Relaxed structures from a DFT study of these cases:
- Mo(CO)6 adsorbed on a full inhibitor layer of butylphosphonic acid (bound by BuPO3H2 + OH* → PC4H10O3* + H2O; 5.4 per nm²) on amorphous Al2O3 with 7.2 OH per nm²
- the reaction [C4H10O3P]* + Mo(CO)6 → [C4H10O3P]Mo(CO)5* + CO at a full inhibitor layer of butylphosphonic acid (bound by BuPO3H2 + OH* → PC4H10O3* + H2O; 5.4 per nm²) on amorphous Al2O3 with 7.2 OH per nm²
- the reaction Mo(CO)6 → Mo(CO)5* + CO at a full inhibitor layer of butylphosphonic acid (bound by BuPO3H2 + OH* → PC4H10O3* + H2O; 5.4 per nm²) on amorphous Al2O3 with 7.2 OH per nm²
- Mo(CO)6 adsorbed on a full inhibitor layer of butylphosphonic acid (bound by BuPO3H2 + OH* → PC4H10O3* + H2O; 5.4 per nm²), less one molecule per cell, on amorphous Al2O3 with 7.2 OH per nm²
- the reaction Mo(CO)6 → Mo(CO)5* + CO at a full inhibitor layer of butylphosphonic acid (bound by BuPO3H2 + OH* → PC4H10O3* + H2O; 5.4 per nm²), less one molecule per cell, on amorphous Al2O3 with 7.2 OH per nm²
- the reaction [C4H10O3P]* + Mo(CO)6 → [C4H10O3P]Mo(CO)5* + CO at a full inhibitor layer of butylphosphonic acid (bound by BuPO3H2 + OH* → PC4H10O3* + H2O; 5.4 per nm²), less one molecule per cell, on amorphous Al2O3 with 7.2 OH per nm²

They can include metastable forms and reference structures, such as a clean host or a free molecule. Learned potentials proposed many of the starting structures, and made any amorphous part.

A slab (Al36C20H59O71P5), relaxed in r2SCAN+rVV10 with the first 52 atoms held:
191
Lattice="10.3634 0 0 -0.0736 10.699 0 0 0 32.5" pbc="T T F"
H 0.559 4.656 6
H 9.607 0.713 6.199
H 5.632 10.403 6.731
O 0.467 5.129 6.829
O 9.748 10.666 6.761
H 9.216 6.821 7.071
O 5.081 10.394 7.52
H 5.85 3.325 7.611
H 1.074 0.032 7.696
O 8.667 6.339 7.703
O 9.895 2.857 7.856
O 7.309 9.059 7.923
O 7.394 1.112 8.008
O 5.21 2.731 8.013
O 2.407 3.369 8.13
Al 9.449 4.684 8.081
Al 1.776 5.05 8.104
O 2.843 6.349 8.106
Al 8.641 10.293 8.097
O 1.708 0.529 8.281
Al 1.059 2.227 8.485
Al 5.694 1.061 8.626
O 7.882 4.029 8.639
O 9.609 8.793 8.656
Al 8.473 2.212 8.85
Al 5.698 9.097 8.78
Al 8.071 7.672 8.858
O 3.776 9.044 9.201
Al 3.864 3.176 9.336
O 0.419 4.942 9.326
O 9.387 0.712 9.424
Al 3.141 7.388 9.432
O 4.031 1.361 9.509
O 6.329 7.542 9.528
Al 2.936 10.63 9.5
O 5.972 10.427 9.972
Al 6.879 4.149 10.114
O 0.801 2.328 10.245
O 5.134 4.168 10.174
Al 10.305 8.272 10.16
O 1.593 7.613 10.329
O 9.011 7.104 10.36
O 7.605 2.534 10.503
O 2.728 4.054 10.619
Al 0.226 0.58 10.739
O 4.096 6.629 10.674
Al 0.954 4.024 10.781
O 1.936 10.629 10.955
O 7.274 5.504 11.122
Al 5.875 6.843 11.183
O 9.971 9.604 11.252
Al 4.009 4.947 11.604
Al 8.919 5.914 11.696
Al 5.876 10.238 11.699
O 10.046 4.509 11.932
Al 8.257 1.927 12.021
Al 1.99 7.244 12.095
O 6.244 8.497 12.167
O 9.906 1.374 12.266
O 4.415 0.19 12.364
O 7.204 0.541 12.528
O 4.589 3.441 12.595
O 2.46 5.591 12.632
O 5.248 5.904 12.642
O 0.3 7.44 12.678
Al 2.535 10.377 12.652
Al 10.096 9.154 12.915
O 2.753 8.562 13.038
Al 4.152 1.823 13.136
O 7.76 3.242 13.103
O 2.457 1.507 13.297
O 8.615 5.963 13.444
O 0.885 10.304 13.474
Al 6.087 3.575 13.573
Al 0.714 1.37 13.831
Al 6.99 8.538 13.802
O 8.715 8.646 13.843
Al 9.334 4.299 13.892
Al 6.929 0.808 14.295
O 5.575 1.939 14.267
Al 5.013 6.136 14.343
Al 2.164 5.321 14.385
Al 9.786 6.986 14.385
O 10.218 2.788 14.487
O 0.442 5.444 14.69
O 6.211 9.909 14.668
O 3.361 6.651 14.811
O 6.175 7.355 14.842
O 5.879 4.708 14.88
Al 2.594 8.305 14.949
O 0.787 8.133 15.096
O 3.405 10.034 15.105
O 3.084 4.054 15.243
O 8.269 1.064 15.299
O 8.354 4.119 15.493
H 2.71 10.652 15.462
O 1.236 0.768 15.666
H 6.022 7.664 15.774
Al 8.994 2.535 15.892
H 0.439 8.573 15.886
Al 5.008 9.998 15.95
O 8.871 7.133 15.98
H 8.935 10.533 16.272
Al 6.763 4.338 16.413
O 3.411 2.067 16.717
P 3.553 3.604 16.657
H 10.235 5.206 16.744
O 2.721 8.256 16.82
H 4.311 1.535 16.918
O 5.189 8.538 16.889
O 9.682 10.206 16.856
O 5.316 0.629 16.996
P 0.45 0.684 16.963
O 5.005 3.913 17.043
O 10.076 2.006 17.226
P 8.618 6.458 17.307
O 7.445 2.9 17.366
O 7.258 5.758 17.387
H 2.185 5.297 17.573
O 9.817 5.455 17.593
P 3.97 7.807 17.621
H 6.003 0.599 17.719
H 1.454 3.678 17.657
O 4.244 6.362 17.701
C 2.371 4.253 17.827
H 2.409 0.726 18.263
H 1.537 9.856 18.283
C 1.44 0.234 18.372
H 9.628 8.219 18.436
H 7.885 8.355 18.499
H 5.363 3.361 18.587
C 8.713 7.649 18.626
O 7.225 0.816 18.813
P 7.223 2.304 18.803
H 3.81 9.635 19.167
O 5.849 2.907 19.317
C 2.814 4.156 19.284
C 3.819 8.544 19.251
H 3.785 4.645 19.391
H 9.418 2.802 19.516
H 2.942 3.105 19.576
H 2.827 8.242 19.607
H 10.121 0.229 19.746
C 0.792 0.593 19.712
H 0.738 1.683 19.798
H 8.307 4.142 19.75
C 8.425 3.062 19.885
H 1.717 5.882 19.917
C 8.744 7.061 20.036
H 5.846 8.525 19.985
H 0.831 4.385 20.102
H 9.5 6.269 20.085
C 1.824 4.833 20.223
H 4.998 6.994 20.162
C 4.879 8.08 20.246
H 7.78 6.597 20.272
H 2.612 0.422 20.842
H 9.992 8.645 20.751
H 1.589 9.655 20.803
C 1.584 0.044 20.892
C 9.079 8.13 21.07
H 8.292 8.893 21.072
C 8.244 2.682 21.353
H 8.435 1.611 21.481
H 7.203 2.85 21.65
C 2.274 4.757 21.674
C 4.514 8.449 21.679
H 3.242 5.247 21.805
H 4.406 9.536 21.759
H 3.529 8.025 21.913
H 10.202 3.326 21.955
H 2.392 3.717 21.993
H 8.97 4.554 22.111
C 0.966 0.4 22.234
H 10.3 0.036 22.3
C 9.165 3.486 22.263
H 0.943 1.481 22.382
H 1.56 5.231 22.35
H 10.124 6.861 22.476
C 9.285 7.561 22.466
H 6.511 8.417 22.508
H 5.667 6.873 22.614
C 5.539 7.956 22.688
H 8.401 7.02 22.811
H 1.456 10.661 23.061
H 9.499 8.347 23.192
C 9 3.134 23.733
H 5.245 8.189 23.713
H 9.198 2.074 23.907
H 7.981 3.339 24.072
H 9.683 3.708 24.362

A slab (Al36C20H59O71P5), relaxed in r2SCAN+rVV10 with the first 52 atoms held:
191
Lattice="10.3634 0 0 -0.0736 10.699 0 0 0 32.5" pbc="T T F"
H 0.559 4.656 6
H 9.607 0.713 6.199
H 5.632 10.403 6.731
O 0.467 5.129 6.829
O 9.748 10.666 6.761
H 9.216 6.821 7.071
O 5.081 10.394 7.52
H 5.85 3.325 7.611
H 1.074 0.032 7.696
O 8.667 6.339 7.703
O 9.895 2.857 7.856
O 7.309 9.059 7.923
O 7.394 1.112 8.008
O 5.21 2.731 8.013
O 2.407 3.369 8.13
Al 9.449 4.684 8.081
Al 1.776 5.05 8.104
O 2.843 6.349 8.106
Al 8.641 10.293 8.097
O 1.708 0.529 8.281
Al 1.059 2.227 8.485
Al 5.694 1.061 8.626
O 7.882 4.029 8.639
O 9.609 8.793 8.656
Al 8.473 2.212 8.85
Al 5.698 9.097 8.78
Al 8.071 7.672 8.858
O 3.776 9.044 9.201
Al 3.864 3.176 9.336
O 0.419 4.942 9.326
O 9.387 0.712 9.424
Al 3.141 7.388 9.432
O 4.031 1.361 9.509
O 6.329 7.542 9.528
Al 2.936 10.63 9.5
O 5.972 10.427 9.972
Al 6.879 4.149 10.114
O 0.801 2.328 10.245
O 5.134 4.168 10.174
Al 10.305 8.272 10.16
O 1.593 7.613 10.329
O 9.011 7.104 10.36
O 7.605 2.534 10.503
O 2.728 4.054 10.619
Al 0.226 0.58 10.739
O 4.096 6.629 10.674
Al 0.954 4.024 10.781
O 1.936 10.629 10.955
O 7.274 5.504 11.122
Al 5.875 6.843 11.183
O 9.971 9.604 11.252
Al 4.009 4.947 11.604
Al 8.919 5.916 11.698
Al 5.878 10.235 11.699
O 10.047 4.513 11.932
Al 8.256 1.926 12.02
Al 1.989 7.244 12.096
O 6.249 8.494 12.168
O 9.905 1.373 12.264
O 4.417 0.186 12.364
O 7.206 0.537 12.528
O 4.589 3.44 12.593
O 2.463 5.593 12.638
O 5.249 5.904 12.643
O 0.3 7.44 12.68
Al 2.535 10.374 12.651
Al 10.096 9.154 12.916
O 2.754 8.56 13.039
Al 4.154 1.821 13.131
O 7.76 3.244 13.1
O 2.458 1.507 13.289
O 8.615 5.967 13.448
O 0.885 10.304 13.472
Al 6.088 3.573 13.569
Al 0.715 1.373 13.823
Al 6.991 8.532 13.805
O 8.717 8.646 13.849
Al 9.333 4.301 13.892
Al 6.929 0.801 14.295
O 5.578 1.936 14.262
Al 5.012 6.132 14.343
Al 2.164 5.324 14.391
Al 9.787 6.988 14.391
O 10.214 2.789 14.479
O 0.44 5.445 14.692
O 6.212 9.902 14.671
O 3.364 6.653 14.823
O 6.175 7.351 14.847
O 5.874 4.701 14.879
Al 2.597 8.307 14.953
O 0.792 8.13 15.1
O 3.409 10.034 15.104
O 8.271 1.053 15.3
O 3.087 4.062 15.25
H 2.717 10.662 15.449
O 8.35 4.113 15.49
O 1.237 0.794 15.642
H 6.023 7.655 15.78
Al 8.99 2.528 15.881
H 0.455 8.551 15.905
O 8.88 7.146 15.995
Al 5.01 9.994 15.952
H 8.98 10.476 16.294
Al 6.758 4.328 16.409
O 3.414 2.07 16.713
P 3.557 3.604 16.663
H 10.212 5.195 16.775
O 2.715 8.272 16.826
P 0.472 0.7 16.947
H 4.317 1.523 16.914
O 5.182 8.538 16.902
O 9.739 10.187 16.874
O 5.31 0.633 16.987
O 5.007 3.919 17.057
O 10.063 1.999 17.218
P 8.595 6.46 17.311
O 7.463 2.906 17.379
O 7.234 5.762 17.359
H 2.184 5.297 17.57
O 9.789 5.456 17.617
P 3.956 7.831 17.648
H 5.993 0.625 17.723
H 1.458 3.677 17.668
C 2.374 4.255 17.833
O 4.217 6.388 17.769
H 2.144 10.273 18.016
C 1.518 0.35 18.331
H 2.104 1.261 18.471
H 7.796 8.31 18.526
H 9.546 8.201 18.552
H 5.416 3.434 18.656
C 8.631 7.614 18.665
O 7.144 0.831 18.816
P 7.25 2.317 18.817
H 3.934 9.698 19.165
C 2.817 4.179 19.291
C 3.789 8.617 19.262
O 5.951 3.034 19.38
H 3.774 4.695 19.391
H 10.106 0.301 19.609
H 9.488 2.498 19.56
H 2.973 3.137 19.595
H 2.743 8.457 19.553
C 0.71 10.656 19.619
H 8.608 4.008 19.725
H 0.658 9.565 19.678
C 8.542 2.929 19.894
H 1.664 5.879 19.892
C 8.577 6.942 20.039
H 0.83 4.355 20.113
H 9.397 6.219 20.118
H 7.643 6.377 20.14
C 1.807 4.841 20.221
H 5.736 8.379 20.157
H 4.717 6.952 20.26
C 4.709 8.044 20.338
H 2.557 0.239 20.804
C 1.496 0.509 20.849
H 1.464 1.604 20.803
H 9.577 8.581 20.994
H 7.84 8.633 21.146
C 8.699 7.954 21.171
C 8.273 2.627 21.368
H 8.217 1.543 21.515
H 7.294 3.027 21.649
C 2.257 4.813 21.674
C 4.264 8.458 21.737
H 3.217 5.323 21.792
H 4.228 9.551 21.801
H 3.235 8.108 21.891
H 10.32 2.813 22.004
H 2.387 3.786 22.026
H 9.403 4.3 22.093
C 0.896 0.024 22.16
H 10.19 0.243 22.209
C 9.342 3.221 22.277
H 1.535 5.301 22.333
H 0.943 9.642 22.27
C 8.82 7.292 22.536
H 9.736 6.698 22.596
H 7.979 6.621 22.729
H 5.248 6.821 22.762
C 5.163 7.909 22.834
H 6.17 8.323 22.756
H 1.375 0.5 23.018
H 8.849 8.03 23.34
C 9.069 2.965 23.752
H 4.78 8.15 23.827
H 9.025 1.893 23.961
H 8.113 3.399 24.053
H 9.847 3.396 24.384

A slab (Al36C20H59O71P5), relaxed in r2SCAN+rVV10 with the first 52 atoms held:
191
Lattice="10.3634 0 0 -0.0736 10.699 0 0 0 32.5" pbc="T T F"
H 0.559 4.656 6
H 9.607 0.713 6.199
H 5.632 10.403 6.731
O 0.467 5.129 6.829
O 9.748 10.666 6.761
H 9.216 6.821 7.071
O 5.081 10.394 7.52
H 5.85 3.325 7.611
H 1.074 0.032 7.696
O 8.667 6.339 7.703
O 9.895 2.857 7.856
O 7.309 9.059 7.923
O 7.394 1.112 8.008
O 5.21 2.731 8.013
O 2.407 3.369 8.13
Al 9.449 4.684 8.081
Al 1.776 5.05 8.104
O 2.843 6.349 8.106
Al 8.641 10.293 8.097
O 1.708 0.529 8.281
Al 1.059 2.227 8.485
Al 5.694 1.061 8.626
O 7.882 4.029 8.639
O 9.609 8.793 8.656
Al 8.473 2.212 8.85
Al 5.698 9.097 8.78
Al 8.071 7.672 8.858
O 3.776 9.044 9.201
Al 3.864 3.176 9.336
O 0.419 4.942 9.326
O 9.387 0.712 9.424
Al 3.141 7.388 9.432
O 4.031 1.361 9.509
O 6.329 7.542 9.528
Al 2.936 10.63 9.5
O 5.972 10.427 9.972
Al 6.879 4.149 10.114
O 0.801 2.328 10.245
O 5.134 4.168 10.174
Al 10.305 8.272 10.16
O 1.593 7.613 10.329
O 9.011 7.104 10.36
O 7.605 2.534 10.503
O 2.728 4.054 10.619
Al 0.226 0.58 10.739
O 4.096 6.629 10.674
Al 0.954 4.024 10.781
O 1.936 10.629 10.955
O 7.274 5.504 11.122
Al 5.875 6.843 11.183
O 9.971 9.604 11.252
Al 4.009 4.947 11.604
Al 8.897 5.963 11.721
Al 5.819 10.242 11.705
O 10.013 4.495 11.89
Al 8.185 1.925 12.069
Al 1.978 7.245 12.086
O 6.221 8.505 12.175
O 9.858 1.391 12.286
O 4.365 0.2 12.397
O 2.422 5.573 12.538
O 7.129 0.54 12.561
O 4.593 3.437 12.614
O 5.256 5.892 12.624
O 0.256 7.392 12.638
Al 2.493 10.367 12.651
Al 10.057 9.103 12.91
O 2.744 8.553 13.041
Al 4.069 1.848 13.187
O 7.749 3.243 13.226
O 2.373 1.471 13.336
O 0.847 10.258 13.426
O 8.625 5.876 13.503
Al 6.043 3.555 13.711
Al 9.526 4.283 13.664
Al 6.966 8.525 13.819
Al 0.614 1.292 13.876
O 8.699 8.569 13.86
Al 6.795 0.752 14.332
O 5.496 1.918 14.308
Al 2.19 5.235 14.278
Al 5.028 6.139 14.317
Al 9.83 6.916 14.428
O 10.076 2.806 14.535
O 0.47 5.351 14.521
O 3.352 6.563 14.688
O 6.166 9.837 14.735
O 6.226 7.307 14.827
Al 2.637 8.211 14.949
O 2.978 3.827 14.971
O 5.753 4.709 14.977
O 0.858 8.078 15.062
O 8.18 0.961 15.275
O 3.451 9.851 15.307
O 0.776 0.607 15.618
H 2.927 10.642 15.584
H 6.693 6.919 15.678
Al 8.902 2.401 15.855
H 0.533 8.234 15.961
O 9.24 7.095 16.131
Al 5.076 9.827 16.131
O 3.081 1.681 16.308
P 3.26 3.17 16.37
O 7.78 3.642 16.355
H 8.695 10.359 16.37
H 4.659 1.217 16.819
Al 6.008 4.658 16.813
O 7.107 6.144 16.819
O 2.807 7.811 16.805
O 4.675 3.418 16.903
P 0.168 0.56 16.999
O 5.398 0.591 17.012
H 8.357 4.165 17.01
O 9.376 10.105 17.047
O 4.604 6.003 17.148
H 2.083 5.049 17.248
O 5.174 8.467 17.21
O 9.85 1.907 17.301
H 1.094 3.6 17.26
P 8.561 6.411 17.323
C 2.095 3.978 17.474
P 4.097 7.381 17.52
O 9.234 5.159 17.808
H 6.247 1.239 17.895
H 2.258 0.6 18.057
H 1.417 9.716 18.141
H 8.071 8.547 18.202
C 1.317 0.092 18.276
O 6.913 1.718 18.58
O 6.404 4.264 18.59
C 8.349 7.594 18.654
C 2.451 3.766 18.937
H 2.645 2.696 19.115
H 3.377 4.322 19.142
H 0.116 7.631 19.12
H 7.47 7.231 19.191
C 3.726 7.449 19.27
P 6.544 2.979 19.371
H 2.936 6.709 19.441
H 3.28 8.431 19.453
H 0.436 3.72 19.649
C 9.515 7.75 19.633
C 0.834 0.389 19.699
H 4.42 3.013 19.711
H 1.172 5.288 19.732
H 10.163 0.054 19.829
H 0.822 1.471 19.861
C 1.372 4.226 19.902
H 5.381 6.257 19.975
H 5.652 7.993 20.045
H 9.506 8.77 20.03
H 8.746 3.175 20.088
O 5.206 2.712 20.193
C 4.901 7.214 20.212
H 9.492 5.754 20.425
H 1.625 9.324 20.54
H 2.769 0.015 20.563
C 7.79 3.162 20.624
C 1.656 10.403 20.725
C 9.425 6.777 20.804
H 7.656 4.159 21.057
H 7.877 1.099 21.25
C 1.764 3.97 21.348
H 8.43 6.873 21.254
H 1.997 2.913 21.503
H 1.13 6.926 21.463
H 2.658 4.537 21.622
C 7.763 2.088 21.708
C 4.472 7.234 21.674
H 3.694 6.48 21.832
C 0.12 7.036 21.867
H 4.006 8.201 21.898
H 0.97 4.244 22.043
H 6.785 2.092 22.199
C 1.252 10.669 22.167
H 9.833 2.204 22.255
H 0.034 8.052 22.259
H 0.203 10.41 22.328
H 1.448 1.021 22.434
H 6.085 6.008 22.44
H 6.408 7.74 22.511
C 5.629 6.983 22.63
C 8.859 2.299 22.745
H 0.026 6.349 22.71
H 1.851 10.077 22.862
H 8.805 3.328 23.12
H 8.735 0.29 23.553
H 5.302 7.002 23.671
C 8.755 1.323 23.907
H 7.836 1.492 24.474
H 9.596 1.423 24.595

A slab (Al36C26H59MoO77P5), relaxed in r2SCAN+rVV10 with the first 52 atoms held:
204
Lattice="10.3634 0 0 -0.0736 10.699 0 0 0 37.5" pbc="T T F"
H 0.559 4.656 6
H 9.607 0.713 6.199
H 5.632 10.403 6.731
O 0.467 5.129 6.829
O 9.748 10.666 6.761
H 9.216 6.821 7.071
O 5.081 10.394 7.52
H 5.85 3.325 7.611
H 1.074 0.032 7.696
O 8.667 6.339 7.703
O 9.895 2.857 7.856
O 7.309 9.059 7.923
O 7.394 1.112 8.008
O 5.21 2.731 8.013
O 2.407 3.369 8.13
Al 9.449 4.684 8.081
Al 1.776 5.05 8.104
O 2.843 6.349 8.106
Al 8.641 10.293 8.097
O 1.708 0.529 8.281
Al 1.059 2.227 8.485
Al 5.694 1.061 8.626
O 7.882 4.029 8.639
O 9.609 8.793 8.656
Al 8.473 2.212 8.85
Al 5.698 9.097 8.78
Al 8.071 7.672 8.858
O 3.776 9.044 9.201
Al 3.864 3.176 9.336
O 0.419 4.942 9.326
O 9.387 0.712 9.424
Al 3.141 7.388 9.432
O 4.031 1.361 9.509
O 6.329 7.542 9.528
Al 2.936 10.63 9.5
O 5.972 10.427 9.972
Al 6.879 4.149 10.114
O 0.801 2.328 10.245
O 5.134 4.168 10.174
Al 10.305 8.272 10.16
O 1.593 7.613 10.329
O 9.011 7.104 10.36
O 7.605 2.534 10.503
O 2.728 4.054 10.619
Al 0.226 0.58 10.739
O 4.096 6.629 10.674
Al 0.954 4.024 10.782
O 1.936 10.629 10.955
O 7.274 5.504 11.122
Al 5.875 6.843 11.183
O 9.971 9.604 11.252
Al 4.009 4.947 11.604
Al 8.898 5.963 11.722
Al 5.822 10.238 11.705
O 10.008 4.488 11.889
Al 8.187 1.919 12.066
Al 1.966 7.244 12.073
O 6.219 8.503 12.181
O 9.864 1.399 12.288
O 4.364 0.192 12.391
O 2.401 5.572 12.511
O 7.139 0.529 12.562
O 4.598 3.435 12.61
O 5.25 5.893 12.636
O 0.242 7.387 12.629
Al 2.487 10.365 12.649
Al 10.052 9.103 12.913
O 2.727 8.55 13.023
Al 4.078 1.841 13.173
O 7.763 3.237 13.223
O 2.375 1.475 13.326
O 0.838 10.264 13.436
O 8.617 5.868 13.502
Al 6.055 3.549 13.702
Al 9.51 4.268 13.66
Al 6.958 8.524 13.829
Al 0.612 1.303 13.873
O 8.692 8.571 13.863
Al 2.176 5.25 14.244
Al 6.81 0.743 14.339
O 5.511 1.909 14.289
Al 5.046 6.112 14.349
Al 9.824 6.907 14.419
O 0.464 5.342 14.509
O 10.055 2.802 14.566
O 3.353 6.552 14.651
O 6.148 9.838 14.744
O 6.233 7.304 14.846
O 2.982 3.849 14.927
Al 2.632 8.181 14.92
O 5.825 4.694 14.978
O 0.854 8.073 15.041
O 8.202 0.925 15.282
O 3.434 9.822 15.268
H 2.82 10.541 15.53
O 0.868 0.667 15.623
H 6.705 6.919 15.687
Al 8.898 2.36 15.903
H 0.537 8.224 15.945
O 9.251 7.089 16.121
Al 5.051 9.82 16.133
O 3.204 1.725 16.2
P 3.309 3.259 16.33
H 8.856 10.198 16.395
O 7.745 3.54 16.506
H 4.166 1.293 16.569
O 7.144 6.12 16.843
O 2.789 7.788 16.775
O 5.213 0.628 16.941
O 4.699 3.466 16.858
Al 6.062 4.637 16.858
P 0.276 0.539 17.011
O 4.626 6.019 17.018
O 9.571 10.006 17.046
H 8.364 4.106 17.103
H 1.116 3.533 17.187
H 2.035 5.018 17.24
O 5.137 8.477 17.217
O 9.857 1.824 17.338
P 8.607 6.375 17.318
C 2.098 3.941 17.439
P 4.084 7.353 17.481
O 9.29 5.105 17.741
H 5.474 1.02 17.821
H 2.397 0.76 17.878
H 1.77 9.798 17.942
C 1.557 0.133 18.178
H 8.114 8.474 18.263
O 6.286 4.344 18.693
C 8.45 7.523 18.679
C 2.445 3.692 18.9
H 0.244 7.51 19.025
H 2.653 2.631 19.065
H 3.385 4.203 19.137
O 5.601 1.873 19.195
C 3.756 7.328 19.237
H 8.594 3.009 19.321
H 7.62 7.131 19.27
H 3.2 6.41 19.456
H 3.081 8.161 19.455
P 6.277 3.127 19.616
H 0.407 3.642 19.555
H 1.138 5.212 19.65
C 9.677 7.691 19.581
C 1.313 0.299 19.675
H 5.607 8.296 19.739
C 1.336 4.151 19.829
H 8.607 0.765 19.921
H 0.848 1.269 19.875
H 5.657 6.556 19.888
H 9.717 8.732 19.91
H 3.154 10.066 20.022
H 0.539 10.24 20.027
C 5.025 7.433 20.078
C 7.953 2.805 20.185
H 3.237 1.08 20.286
C 2.631 0.183 20.446
H 9.581 5.749 20.499
C 8.178 1.378 20.722
H 5.289 4.66 20.794
C 9.618 6.796 20.815
H 8.212 3.563 20.929
O 5.461 3.722 20.946
H 7.221 0.906 20.959
C 1.676 3.898 21.285
H 1.377 6.874 21.292
H 8.675 6.993 21.335
H 1.921 2.846 21.443
H 2.549 4.48 21.599
C 4.748 7.583 21.566
H 10.049 1.781 21.72
H 4.144 8.481 21.728
H 9.619 9.961 21.727
C 0.409 7.035 21.776
H 4.133 6.746 21.916
C 2.347 10.641 21.932
C 9.078 1.329 21.952
H 0.853 4.151 21.955
H 6.673 8.473 21.974
H 0.392 8.062 22.147
H 1.881 9.67 22.109
H 6.604 6.741 22.311
H 1.771 0.7 22.371
C 6.037 7.676 22.367
C 9.19 10.616 22.487
H 3.292 10.66 22.477
H 0.356 6.376 22.642
H 8.643 1.954 22.737
H 8.236 10.185 22.79
C 5.89 1.361 23.15
O 5.981 0.219 23.219
Mo 5.469 3.349 23.346
C 7.371 4.117 23.368
H 5.849 7.89 23.418
H 9.855 10.598 23.351
O 8.403 4.601 23.497
C 3.546 2.764 23.677
C 4.715 5.144 23.939
O 2.501 2.494 24.064
O 4.214 6.037 24.456
C 5.714 3.04 25.252
O 5.868 2.855 26.377
O 2.224 5.459 29.306
C 1.13 5.636 29.504
